Relaxed structures from a DFT study of Si substituting for Mo at the coincidence interface of tetragonal MoSi2(110) with TiN(001)

They can include metastable forms and reference structures, such as a clean host or a free molecule. Learned potentials proposed many of the starting structures, and made any amorphous part.

A periodic cell (Mo35N48Si73Ti48), relaxed in r2SCAN with the first 42 atoms held:
204
Lattice="9.0347 0 0 -2.2909 11.755 0 0 0 22.8702" pbc="T T T"
N 0.234 2.967 19.016
N 0.354 5.9 19.038
N 3.402 5.889 19.049
N 6.381 5.885 19.012
N 0.542 8.801 19.038
N 3.549 8.817 19.012
N 6.528 8.812 19.049
N 0.661 11.735 19.016
Ti 1.741 4.432 19.087
Ti 7.868 4.49 19.138
Ti 1.939 7.335 19.089
Ti -1.043 7.367 19.089
Ti 2.062 10.212 19.138
Ti -0.845 10.27 19.087
N 3.169 2.986 19.243
N 6.285 2.974 19.232
Ti 4.832 4.366 19.161
Ti 5.098 10.336 19.161
N -2.274 11.716 19.243
N 3.646 11.728 19.232
Ti 4.453 1.367 19.298
Ti 7.768 1.58 19.298
Ti 4.965 7.351 19.362
Ti 1.593 1.473 19.489
Mo 2.753 3.388 21.63
Mo -1.858 11.313 21.63
Si 2.808 0.728 21.701
Si 0.378 2.219 21.701
Mo 7.155 3.436 21.716
Si 0.463 4.779 21.66
Si 2.681 6.054 21.713
Si 7.207 6.079 21.724
Si 2.723 8.623 21.724
Si 7.25 8.648 21.713
Si 0.433 9.923 21.66
Mo 2.775 11.266 21.716
Si 7.232 0.849 21.844
Si 4.989 2.098 21.844
Si 4.942 4.861 21.774
Si 4.988 9.841 21.774
Mo 0.448 7.351 21.876
Mo 4.965 7.351 21.97
Si 1.573 0.191 1.061
Si 6.095 0.172 1.121
Mo 3.829 1.489 1.098
Mo 8.372 1.517 1.098
Si 1.596 2.814 1.063
Si 6.107 2.833 1.122
Si -0.703 4.125 1.071
Si 3.805 4.102 1.074
Mo 1.567 5.391 1.132
Si -0.685 6.729 1.12
Si 1.56 8.031 1.116
Mo -0.69 9.369 1.129
Si 1.579 10.633 1.072
Si 6.107 10.657 1.069
Mo 6.092 5.391 1.164
Si 3.81 6.73 1.164
Si 6.101 8.03 1.162
Mo 3.821 9.367 1.16
Si 2.714 0.879 3.373
Si 7.242 0.888 3.371
Si 0.44 2.181 3.372
Si 4.947 2.172 3.375
Mo 2.699 3.478 3.375
Mo 7.224 3.477 3.384
Si 0.445 4.795 3.362
Si 4.962 4.798 3.376
Si 2.67 6.086 3.381
Si 7.197 6.095 3.386
Mo 0.429 7.404 3.395
Mo 4.948 7.404 3.404
Si 2.694 8.716 3.381
Si 7.223 8.723 3.384
Si 0.414 10.013 3.367
Si 4.936 10.014 3.366
Mo -1.836 11.334 3.371
Mo 2.671 11.337 3.377
Si 1.561 0.246 5.628
Si 6.081 0.245 5.612
Mo 3.815 1.568 5.648
Mo 8.354 1.553 5.641
Si 1.569 2.864 5.639
Si 6.096 2.871 5.636
Si -0.71 4.161 5.625
Si 3.808 4.154 5.631
Si -0.698 6.783 5.646
Si 3.824 6.786 5.633
Si 6.06 8.079 5.647
Mo 3.805 9.397 5.626
Si 1.551 10.701 5.62
Si 6.079 10.709 5.618
Mo 1.555 5.462 5.657
Mo 6.082 5.468 5.656
Si 1.531 8.071 5.658
Mo -0.713 9.393 5.66
Si 4.923 10.059 7.842
Si 2.708 0.916 7.919
Si 7.238 0.951 7.877
Si 0.427 2.238 7.947
Si 4.936 2.209 7.886
Mo 2.687 3.502 7.933
Mo 7.229 3.522 7.897
Si 0.431 4.843 7.901
Si 4.931 4.84 7.899
Si 2.683 6.118 7.867
Si 7.188 6.161 7.946
Mo 4.902 7.446 7.887
Mo 0.431 7.469 7.919
Si 2.663 8.771 7.875
Si 0.381 10.071 7.908
Mo -1.849 11.389 7.913
Mo 2.657 11.401 7.852
Si 7.21 8.762 7.956
Si 6.109 0.233 10.015
Si 6.024 2.953 10.031
Mo 6.033 5.515 10.038
Mo 3.767 9.464 9.971
Si 1.166 5.911 10.063
Si 5.984 8.185 10.113
Si 1.584 10.763 10.071
Si 6.002 10.776 10.083
Si 1.506 0.356 10.167
Mo 3.904 1.523 10.186
Mo 8.274 1.626 10.211
Si 1.649 2.784 10.236
Si 3.785 4.13 10.208
Si 8.186 4.23 10.217
Si 3.845 6.988 10.181
Si 1.443 8.356 10.155
Mo -0.774 9.545 10.226
Si -1.047 7.07 10.88
Ti 3.406 5.729 12.321
Ti 0.627 11.686 12.461
N 4.545 1.397 12.627
N 7.683 1.467 12.621
Ti -2.221 11.739 12.559
Ti 0.25 2.925 12.665
Ti 3.152 2.912 12.663
Ti 6.325 2.956 12.669
N -1.083 7.256 12.737
Ti 3.509 8.621 12.728
N -0.882 10.162 12.686
Ti 3.58 11.581 12.679
N 7.827 4.365 12.813
Ti 0.473 5.824 12.817
Ti 6.322 5.828 12.84
N 2.001 7.247 12.832
Ti 0.6 8.794 12.797
Ti 6.531 8.847 12.785
N 2.088 10.208 12.785
N 5.157 10.267 12.794
N 1.605 1.425 12.855
N 4.793 4.34 12.889
N 1.797 4.391 12.865
N 4.957 7.279 12.851
Ti 1.6 1.425 14.84
Ti 4.607 1.435 14.833
Ti 7.628 1.427 14.826
N 0.194 2.895 14.845
N 0.54 8.776 14.841
N 3.547 8.79 14.84
N 6.554 8.791 14.84
Ti 2.139 10.266 14.849
N 0.711 11.721 14.832
N 3.724 11.735 14.839
N 6.743 11.726 14.832
N 3.195 2.887 14.872
N 6.204 2.885 14.851
Ti 1.805 4.368 14.91
Ti 4.784 4.366 14.897
Ti 7.796 4.351 14.872
N 0.368 5.841 14.864
N 3.383 5.827 14.909
N 6.378 5.832 14.875
Ti -1.061 7.305 14.859
Ti 1.979 7.288 14.9
Ti 4.951 7.3 14.875
Ti -0.886 10.271 14.889
Ti 5.127 10.275 14.864
Ti -0.001 0.004 17.026
Ti 3.017 0.023 17.015
Ti 6.012 0.001 17.013
N 1.594 1.452 17.02
Ti 0.166 2.881 17.008
Ti 3.192 2.904 17.042
N 1.793 4.389 17.029
N 7.807 4.381 17.032
Ti 0.372 5.863 16.966
Ti 3.424 5.881 17.041
Ti 6.376 5.871 16.988
N -1.055 7.343 16.992
N 1.962 7.327 17.013
N 4.965 7.333 17.028
Ti 0.535 8.813 16.953
Ti 3.565 8.789 16.998
Ti 6.517 8.791 16.985
N -0.888 10.277 17
N 2.124 10.28 17.017
N 5.141 10.291 17.039
N 7.618 1.447 17.052
N 4.604 1.455 17.057
Ti 6.208 2.89 17.051
N 4.792 4.37 17.066

A periodic cell (Mo35N48Si73Ti48), relaxed in r2SCAN with the first 42 atoms held:
204
Lattice="9.0347 0 0 -2.2909 11.755 0 0 0 22.8702" pbc="T T T"
N 0.234 2.967 19.016
N 0.354 5.9 19.038
N 3.402 5.889 19.049
N 6.381 5.885 19.012
N 0.542 8.801 19.038
N 3.549 8.817 19.012
N 6.528 8.812 19.049
N 0.661 11.735 19.016
Ti 1.741 4.432 19.087
Ti 7.868 4.49 19.138
Ti 1.939 7.335 19.089
Ti -1.043 7.367 19.089
Ti 2.062 10.212 19.138
Ti -0.845 10.27 19.087
N 3.169 2.986 19.243
N 6.285 2.974 19.232
Ti 4.832 4.366 19.161
Ti 5.098 10.336 19.161
N -2.274 11.716 19.243
N 3.646 11.728 19.232
Ti 4.453 1.367 19.298
Ti 7.768 1.58 19.298
Ti 4.965 7.351 19.362
Ti 1.593 1.473 19.489
Mo 2.753 3.388 21.63
Mo -1.858 11.313 21.63
Si 2.808 0.728 21.701
Si 0.378 2.219 21.701
Mo 7.155 3.436 21.716
Si 0.463 4.779 21.66
Si 2.681 6.054 21.713
Si 7.207 6.079 21.724
Si 2.723 8.623 21.724
Si 7.25 8.648 21.713
Si 0.433 9.923 21.66
Mo 2.775 11.266 21.716
Si 7.232 0.849 21.844
Si 4.989 2.098 21.844
Si 4.942 4.861 21.774
Si 4.988 9.841 21.774
Mo 0.448 7.351 21.876
Mo 4.965 7.351 21.97
Si 1.563 0.204 1.061
Si 6.087 0.183 1.121
Mo 3.821 1.5 1.099
Mo 8.361 1.53 1.099
Si 1.587 2.825 1.06
Si 6.097 2.844 1.119
Si -0.711 4.137 1.069
Si 3.796 4.113 1.07
Mo 1.558 5.404 1.134
Si -0.693 6.743 1.117
Si 1.552 8.044 1.115
Mo -0.699 9.381 1.131
Si 1.571 10.644 1.072
Si 6.098 10.67 1.069
Mo 6.082 5.403 1.162
Si 3.8 6.744 1.164
Si 6.092 8.043 1.162
Mo 3.814 9.378 1.163
Si 2.697 0.899 3.372
Si 7.224 0.91 3.372
Si 0.421 2.204 3.371
Si 4.93 2.191 3.369
Mo 2.682 3.5 3.372
Mo 7.203 3.501 3.382
Si 0.429 4.819 3.364
Si 4.943 4.82 3.363
Si 2.656 6.112 3.38
Si 7.18 6.118 3.374
Mo 0.413 7.429 3.394
Mo 4.933 7.426 3.409
Si 2.679 8.738 3.384
Si 7.203 8.75 3.387
Si 0.395 10.037 3.37
Si 4.921 10.035 3.37
Mo -1.857 11.361 3.372
Mo 2.659 11.351 3.383
Si 1.536 0.284 5.628
Si 6.055 0.274 5.62
Mo 3.797 1.591 5.634
Si 1.552 2.898 5.636
Si 6.064 2.895 5.622
Si -0.724 4.194 5.614
Si 3.769 4.182 5.614
Mo 1.533 5.5 5.648
Si -0.717 6.828 5.62
Si 3.794 6.816 5.643
Si 1.522 10.735 5.625
Si 6.057 10.745 5.627
Mo 8.323 1.596 5.652
Mo 6.052 5.504 5.656
Si 1.501 8.11 5.663
Si 6.033 8.114 5.66
Mo -0.75 9.438 5.653
Mo 3.789 9.415 5.65
Si 4.893 4.859 7.819
Si 2.681 0.977 7.92
Si 7.201 0.985 7.889
Si 0.403 2.278 7.932
Si 4.908 2.261 7.901
Mo 2.672 3.569 7.909
Mo 7.179 3.562 7.879
Si 0.389 4.911 7.883
Si 2.617 6.198 7.932
Si 7.188 6.186 7.853
Mo 0.369 7.527 7.882
Si 2.623 8.823 7.874
Si 0.347 10.113 7.918
Si 4.889 10.114 7.859
Mo -1.869 11.434 7.918
Mo 2.612 11.444 7.861
Mo 4.918 7.458 7.97
Si 7.185 8.812 7.979
Si 6.04 0.315 10.029
Mo 1.428 5.581 10.043
Si 5.865 5.772 9.971
Mo 3.72 9.538 9.965
Si 6.064 3 10.084
Si -0.622 4.164 10.091
Si 1.448 8.233 10.118
Si 1.535 10.797 10.094
Si 5.973 10.838 10.084
Si 1.505 0.43 10.181
Mo 8.268 1.63 10.186
Mo 3.84 1.668 10.154
Si 1.55 2.942 10.231
Si 3.648 4.235 10.197
Si 5.92 8.36 10.179
Si 3.587 7.059 10.253
Mo -0.8 9.575 10.268
Si -0.643 7.062 10.72
Ti 0.653 11.687 12.431
Ti -2.202 11.705 12.527
N 4.578 1.397 12.646
N 7.687 1.426 12.648
Ti 3.397 5.803 12.605
N -1.036 7.205 12.611
Ti 6.262 2.85 12.71
Ti 3.562 8.66 12.738
N -0.865 10.135 12.654
Ti 3.644 11.576 12.716
Ti 0.214 2.87 12.787
Ti 3.173 2.89 12.793
N 4.826 4.33 12.831
N 7.817 4.331 12.779
Ti 0.451 5.765 12.824
Ti 6.347 5.759 12.816
Ti 0.64 8.787 12.819
Ti 6.54 8.753 12.758
N 2.117 10.208 12.81
N 5.179 10.233 12.795
N 1.611 1.407 12.857
N 1.798 4.34 12.88
N 2 7.28 12.853
N 4.993 7.264 12.853
Ti -1.036 7.289 14.841
N 0.549 8.77 14.845
N 3.568 8.778 14.848
N 6.574 8.769 14.836
N -2.282 11.704 14.838
N 0.722 11.706 14.844
Ti 1.6 1.393 14.858
Ti 4.619 1.411 14.864
Ti 7.626 1.397 14.859
N 0.196 2.875 14.863
N 3.204 2.875 14.889
N 6.21 2.868 14.876
Ti 4.804 4.348 14.899
Ti 7.788 4.33 14.882
Ti 1.81 4.366 14.923
N 0.377 5.826 14.863
N 3.396 5.819 14.872
N 6.396 5.819 14.854
Ti 1.987 7.291 14.901
Ti 4.983 7.288 14.852
Ti -0.872 10.256 14.884
Ti 2.146 10.259 14.859
Ti 5.158 10.256 14.866
N 3.737 11.711 14.857
Ti 3.011 0.013 17.018
N 1.597 1.443 17.033
Ti 0.17 2.872 16.996
Ti 3.2 2.902 17.015
N 1.796 4.385 17.038
N 7.806 4.377 17.034
Ti 0.372 5.857 16.965
Ti 3.426 5.88 17.038
Ti 6.375 5.858 16.979
N -1.052 7.333 16.983
N 1.966 7.322 17.015
N 4.972 7.327 17.013
Ti 0.544 8.807 16.951
Ti 3.576 8.783 17.002
Ti 6.532 8.786 16.99
N -0.884 10.267 16.993
N 2.131 10.274 17.024
N 5.147 10.28 17.045
Ti -2.29 11.748 17.038
Ti 3.724 11.746 17.018
N 4.608 1.447 17.074
N 7.622 1.437 17.067
Ti 6.218 2.89 17.057
N 4.798 4.367 17.057

A periodic cell (Mo35N48Si73Ti48), relaxed in r2SCAN with the first 42 atoms held:
204
Lattice="9.0347 0 0 -2.2909 11.755 0 0 0 22.8702" pbc="T T T"
N 0.234 2.967 19.016
N 0.354 5.9 19.038
N 3.402 5.889 19.049
N 6.381 5.885 19.012
N 0.542 8.801 19.038
N 3.549 8.817 19.012
N 6.528 8.812 19.049
N 0.661 11.735 19.016
Ti 1.741 4.432 19.087
Ti 7.868 4.49 19.138
Ti 1.939 7.335 19.089
Ti -1.043 7.367 19.089
Ti 2.062 10.212 19.138
Ti -0.845 10.27 19.087
N 3.169 2.986 19.243
N 6.285 2.974 19.232
Ti 4.832 4.366 19.161
Ti 5.098 10.336 19.161
N -2.274 11.716 19.243
N 3.646 11.728 19.232
Ti 4.453 1.367 19.298
Ti 7.768 1.58 19.298
Ti 4.965 7.351 19.362
Ti 1.593 1.473 19.489
Mo 2.753 3.388 21.63
Mo -1.858 11.313 21.63
Si 2.808 0.728 21.701
Si 0.378 2.219 21.701
Mo 7.155 3.436 21.716
Si 0.463 4.779 21.66
Si 2.681 6.054 21.713
Si 7.207 6.079 21.724
Si 2.723 8.623 21.724
Si 7.25 8.648 21.713
Si 0.433 9.923 21.66
Mo 2.775 11.266 21.716
Si 7.232 0.849 21.844
Si 4.989 2.098 21.844
Si 4.942 4.861 21.774
Si 4.988 9.841 21.774
Mo 0.448 7.351 21.876
Mo 4.965 7.351 21.97
Si 1.555 0.178 1.053
Si 6.079 0.159 1.115
Mo 3.812 1.478 1.088
Mo 8.356 1.506 1.092
Si 1.579 2.802 1.059
Si 6.091 2.822 1.114
Si -0.717 4.114 1.068
Si 3.789 4.091 1.068
Mo 1.55 5.379 1.127
Si -0.701 6.716 1.114
Si 1.545 8.018 1.116
Mo -0.708 9.355 1.123
Si 1.562 10.62 1.067
Si 6.089 10.645 1.065
Mo 6.074 5.379 1.158
Si 3.793 6.718 1.159
Si 6.085 8.018 1.164
Mo 3.802 9.355 1.153
Si 2.68 0.852 3.346
Si 7.208 0.862 3.358
Si 4.916 2.147 3.351
Si 0.405 2.157 3.364
Mo 2.667 3.451 3.361
Mo 7.191 3.451 3.368
Si 0.413 4.771 3.36
Si 4.926 4.777 3.364
Si 2.641 6.062 3.379
Si 7.164 6.071 3.381
Mo 0.399 7.378 3.386
Mo 4.915 7.382 3.396
Si 2.665 8.692 3.375
Si 7.19 8.698 3.378
Si 0.382 9.988 3.359
Si 4.903 9.988 3.363
Mo -1.872 11.311 3.355
Mo 2.639 11.313 3.364
Si 1.507 0.204 5.592
Si 6.041 0.206 5.601
Mo 3.77 1.523 5.616
Mo 8.303 1.516 5.626
Si 1.52 2.831 5.618
Si 6.05 2.838 5.596
Si -0.761 4.126 5.622
Si 3.755 4.124 5.616
Mo 1.51 5.419 5.645
Mo 6.027 5.425 5.631
Si -0.746 6.749 5.636
Si 3.777 6.751 5.641
Si 1.486 8.039 5.636
Si 6.013 8.043 5.644
Mo -0.764 9.368 5.63
Mo 3.755 9.367 5.625
Si 1.502 10.658 5.603
Si 6.033 10.669 5.609
Si 2.638 0.857 7.798
Si 4.89 2.17 7.785
Si 4.888 10 7.847
Mo 2.611 11.337 7.833
Si 7.165 0.876 7.887
Si 0.33 2.194 7.912
Mo 7.114 3.448 7.876
Mo 2.61 3.451 7.925
Si 0.334 4.818 7.888
Si 4.855 4.82 7.886
Si 2.593 6.112 7.915
Si 7.113 6.102 7.913
Mo 0.342 7.428 7.867
Mo 4.88 7.406 7.873
Si 2.618 8.711 7.879
Si 7.157 8.723 7.941
Si 0.353 10.01 7.904
Mo -1.885 11.36 7.897
Si 3.646 1.681 9.969
Mo 5.954 5.426 10.032
Mo 1.389 5.495 10.037
Mo 3.764 9.382 9.979
Si 6.024 0.134 10.059
Si 5.943 2.902 10.062
Si 1.582 10.591 10.083
Si 5.975 10.666 10.082
Si 1.321 0.293 10.163
Mo 8.169 1.565 10.233
Si 1.375 2.959 10.156
Si 8.168 4.232 10.151
Si 3.631 4.287 10.178
Si -0.791 6.807 10.22
Si 3.693 6.872 10.172
Si 6.021 8.018 10.194
Si 1.451 8.066 10.175
Mo -0.759 9.461 10.161
Ti 0.706 11.711 12.217
Ti 3.448 5.782 12.503
N 7.729 1.498 12.64
Ti 0.303 2.991 12.555
Ti 0.107 0.01 12.67
Ti 3.222 2.886 12.691
Ti 6.336 2.991 12.687
Ti 3.555 8.682 12.702
N -0.811 10.23 12.699
Ti 3.672 11.645 12.723
N 1.673 1.44 12.825
N 4.666 1.442 12.774
N 7.896 4.43 12.806
Ti 0.436 5.893 12.793
Ti 6.461 5.924 12.753
N -1.026 7.32 12.818
N 2.028 7.327 12.836
Ti 0.595 8.824 12.826
Ti 6.584 8.833 12.776
N 2.127 10.275 12.827
N 5.206 10.292 12.815
N 1.859 4.416 12.873
N 4.85 4.36 12.897
N 5.003 7.331 12.875
N 0.037 -0.001 14.838
Ti 1.645 1.456 14.816
Ti 4.648 1.458 14.836
Ti 7.672 1.461 14.833
N 0.233 2.923 14.832
N 3.58 8.822 14.846
N 3.037 -0.001 14.9
N 6.055 0.003 14.87
N 3.236 2.922 14.881
N 6.246 2.917 14.867
Ti 1.825 4.395 14.885
Ti 4.833 4.395 14.868
Ti 7.832 4.374 14.87
N 0.404 5.869 14.855
N 3.415 5.854 14.876
N 6.421 5.861 14.857
Ti -1.026 7.34 14.896
Ti 2.017 7.329 14.902
Ti 4.997 7.33 14.858
N 0.573 8.81 14.856
N 6.591 8.822 14.851
Ti -0.84 10.308 14.892
Ti 2.16 10.303 14.862
Ti 5.154 10.288 14.865
Ti 0.021 0.022 17
Ti 3.03 0.042 17.027
Ti 6.029 0.021 17.036
N 1.612 1.47 17.023
Ti 0.187 2.892 17.015
Ti 3.207 2.917 17.034
N 1.807 4.399 17.027
N 7.823 4.396 17.028
Ti 0.387 5.873 16.969
Ti 3.439 5.893 17.04
Ti 6.385 5.88 17.006
N 1.978 7.339 17.014
N 4.979 7.345 17.02
N -1.043 7.352 17.011
Ti 0.552 8.824 16.956
Ti 3.577 8.798 17.009
Ti 6.533 8.8 16.998
N -0.872 10.29 17.009
N 2.141 10.293 17.032
N 5.156 10.303 17.047
N 4.622 1.471 17.087
N 7.638 1.462 17.059
Ti 6.231 2.911 17.056
N 4.811 4.386 17.061

A periodic cell (Mo35N48Si73Ti48), relaxed in r2SCAN with the first 42 atoms held:
204
Lattice="9.0347 0 0 -2.2909 11.755 0 0 0 22.8702" pbc="T T T"
N 0.234 2.967 19.016
N 0.354 5.9 19.038
N 3.402 5.889 19.049
N 6.381 5.885 19.012
N 0.542 8.801 19.038
N 3.549 8.817 19.012
N 6.528 8.812 19.049
N 0.661 11.735 19.016
Ti 1.741 4.432 19.087
Ti 7.868 4.49 19.138
Ti 1.939 7.335 19.089
Ti -1.043 7.367 19.089
Ti 2.062 10.212 19.138
Ti -0.845 10.27 19.087
N 3.169 2.986 19.243
N 6.285 2.974 19.232
Ti 4.832 4.366 19.161
Ti 5.098 10.336 19.161
N -2.274 11.716 19.243
N 3.646 11.728 19.232
Ti 4.453 1.367 19.298
Ti 7.768 1.58 19.298
Ti 4.965 7.351 19.362
Ti 1.593 1.473 19.489
Mo 2.753 3.388 21.63
Mo -1.858 11.313 21.63
Si 2.808 0.728 21.701
Si 0.378 2.219 21.701
Mo 7.155 3.436 21.716
Si 0.463 4.779 21.66
Si 2.681 6.054 21.713
Si 7.207 6.079 21.724
Si 2.723 8.623 21.724
Si 7.25 8.648 21.713
Si 0.433 9.923 21.66
Mo 2.775 11.266 21.716
Si 7.232 0.849 21.844
Si 4.989 2.098 21.844
Si 4.942 4.861 21.774
Si 4.988 9.841 21.774
Mo 0.448 7.351 21.876
Mo 4.965 7.351 21.97
Si 1.601 0.128 1.062
Si 6.125 0.111 1.119
Mo 3.858 1.427 1.101
Mo 8.403 1.451 1.101
Si 1.623 2.751 1.061
Si 6.136 2.769 1.12
Si 3.832 4.04 1.068
Si -0.675 4.062 1.067
Mo 1.594 5.328 1.125
Si -0.657 6.665 1.106
Si 1.591 7.969 1.107
Mo -0.662 9.308 1.129
Si 1.608 10.575 1.067
Si 6.135 10.596 1.07
Mo 6.117 5.33 1.159
Si 3.837 6.665 1.158
Si 6.129 7.968 1.159
Mo 3.849 9.306 1.164
Si 2.769 0.762 3.372
Si 7.295 0.767 3.373
Si 0.491 2.059 3.374
Si 4.998 2.054 3.372
Mo 2.745 3.369 3.38
Mo 7.274 3.358 3.373
Si 0.495 4.674 3.355
Si 5.012 4.678 3.37
Si 2.729 5.969 3.372
Si 7.248 5.973 3.366
Mo 0.482 7.289 3.376
Mo 4.998 7.287 3.399
Si 2.752 8.602 3.371
Si 7.273 8.605 3.369
Si 0.472 9.899 3.353
Si 4.986 9.894 3.373
Mo -1.779 11.207 3.386
Mo 2.728 11.218 3.376
Si 1.644 0.084 5.636
Si 6.156 0.073 5.629
Mo 3.901 1.384 5.636
Mo 8.428 1.376 5.638
Si 1.654 2.681 5.638
Si 6.174 2.693 5.617
Si -0.609 3.984 5.619
Si 3.887 3.974 5.632
Mo 1.638 5.282 5.638
Mo 6.171 5.299 5.629
Si -0.601 6.596 5.583
Si 3.88 6.593 5.644
Si 1.618 7.887 5.587
Si 6.128 7.902 5.622
Mo 3.858 9.211 5.642
Si 1.631 10.533 5.609
Si 6.141 10.543 5.631
Mo -0.625 9.207 5.659
Si 7.33 0.728 7.905
Si 0.514 2.01 7.933
Si 5.044 1.98 7.896
Mo 2.796 3.273 7.924
Mo 7.337 3.312 7.859
Si 5.035 4.63 7.856
Si 7.279 5.912 7.87
Mo 5.019 7.221 7.862
Si 0.337 7.536 7.925
Si 2.79 8.544 7.929
Si 7.147 8.647 7.879
Si 4.989 9.866 7.895
Si 0.49 10.012 7.871
Mo -1.754 11.178 7.906
Mo 2.756 11.175 7.86
Si 2.812 0.73 7.96
Si 0.598 4.608 7.959
Si 2.723 5.877 8.002
Mo -0.484 9.03 9.903
Si 6.199 2.687 10.021
Mo 6.223 5.23 9.966
Mo 3.919 9.142 10.02
Si 3.939 11.68 10.048
Si 3.989 3.924 10.097
Si -0.635 3.974 10.098
Mo 4.011 1.306 10.241
Mo 8.388 1.35 10.178
Si 1.71 2.484 10.181
Si 3.958 6.547 10.156
Si 6.23 7.755 10.158
Si 1.694 10.36 10.169
Si 6.234 10.445 10.199
Mo 1.726 5.062 10.329
Si -0.531 6.511 10.311
Si -0.616 11.7 10.259
Si 1.79 7.751 10.762
Ti 6.484 8.935 12.408
Ti 0.252 3.006 12.461
Ti 3.105 2.981 12.513
N 4.527 1.487 12.616
N 7.649 1.537 12.639
Ti 2.953 0.041 12.718
Ti 5.934 0.023 12.671
Ti 6.304 3.107 12.689
N 1.764 4.549 12.665
Ti 6.396 6.053 12.711
N 1.925 7.472 12.667
Ti -0.002 0.036 12.771
N 4.754 4.442 12.806
N 7.822 4.473 12.821
Ti 0.283 5.903 12.828
Ti 3.397 5.889 12.769
N -1.13 7.441 12.841
Ti 0.383 8.887 12.823
Ti 3.55 8.883 12.778
N 2.092 10.353 12.829
N 1.58 1.532 12.864
N 4.948 7.411 12.859
N -0.938 10.326 12.884
N 5.116 10.375 12.897
Ti 1.583 1.531 14.848
Ti 4.589 1.533 14.833
N 0.174 2.982 14.845
N 3.178 2.982 14.838
N 6.192 2.972 14.848
N 3.357 5.918 14.832
N 6.364 5.911 14.847
N 2.984 0.058 14.855
N 6.002 0.065 14.858
N 9.01 0.059 14.889
Ti 7.602 1.523 14.853
Ti 1.772 4.432 14.879
Ti 4.793 4.439 14.866
Ti 7.774 4.427 14.86
N 0.342 5.924 14.853
Ti -1.105 7.397 14.905
Ti 1.941 7.411 14.862
Ti 4.951 7.402 14.864
N 0.508 8.86 14.866
N 3.531 8.87 14.857
N 6.527 8.871 14.902
Ti -0.922 10.325 14.922
Ti 2.122 10.348 14.884
Ti 5.117 10.329 14.906
Ti 9.021 0.04 17.025
Ti 3.013 0.068 17.007
N 1.589 1.498 17.026
Ti 0.169 2.924 17.019
Ti 3.183 2.945 17.04
Ti 6.202 2.947 17.018
N 1.779 4.427 16.994
N 4.781 4.412 17.042
N 7.8 4.423 17.024
Ti 0.354 5.889 16.95
Ti 3.402 5.91 16.986
Ti 6.357 5.916 17.007
N -1.074 7.374 17.018
N 1.945 7.361 16.991
N 4.956 7.368 17.022
Ti 0.517 8.841 16.965
Ti 3.549 8.831 16.995
Ti 6.496 8.816 17.042
N -0.905 10.312 17.04
N 2.119 10.321 17.036
Ti 6.003 0.053 17.063
N 4.597 1.502 17.054
N 7.609 1.492 17.068
N 5.127 10.329 17.067
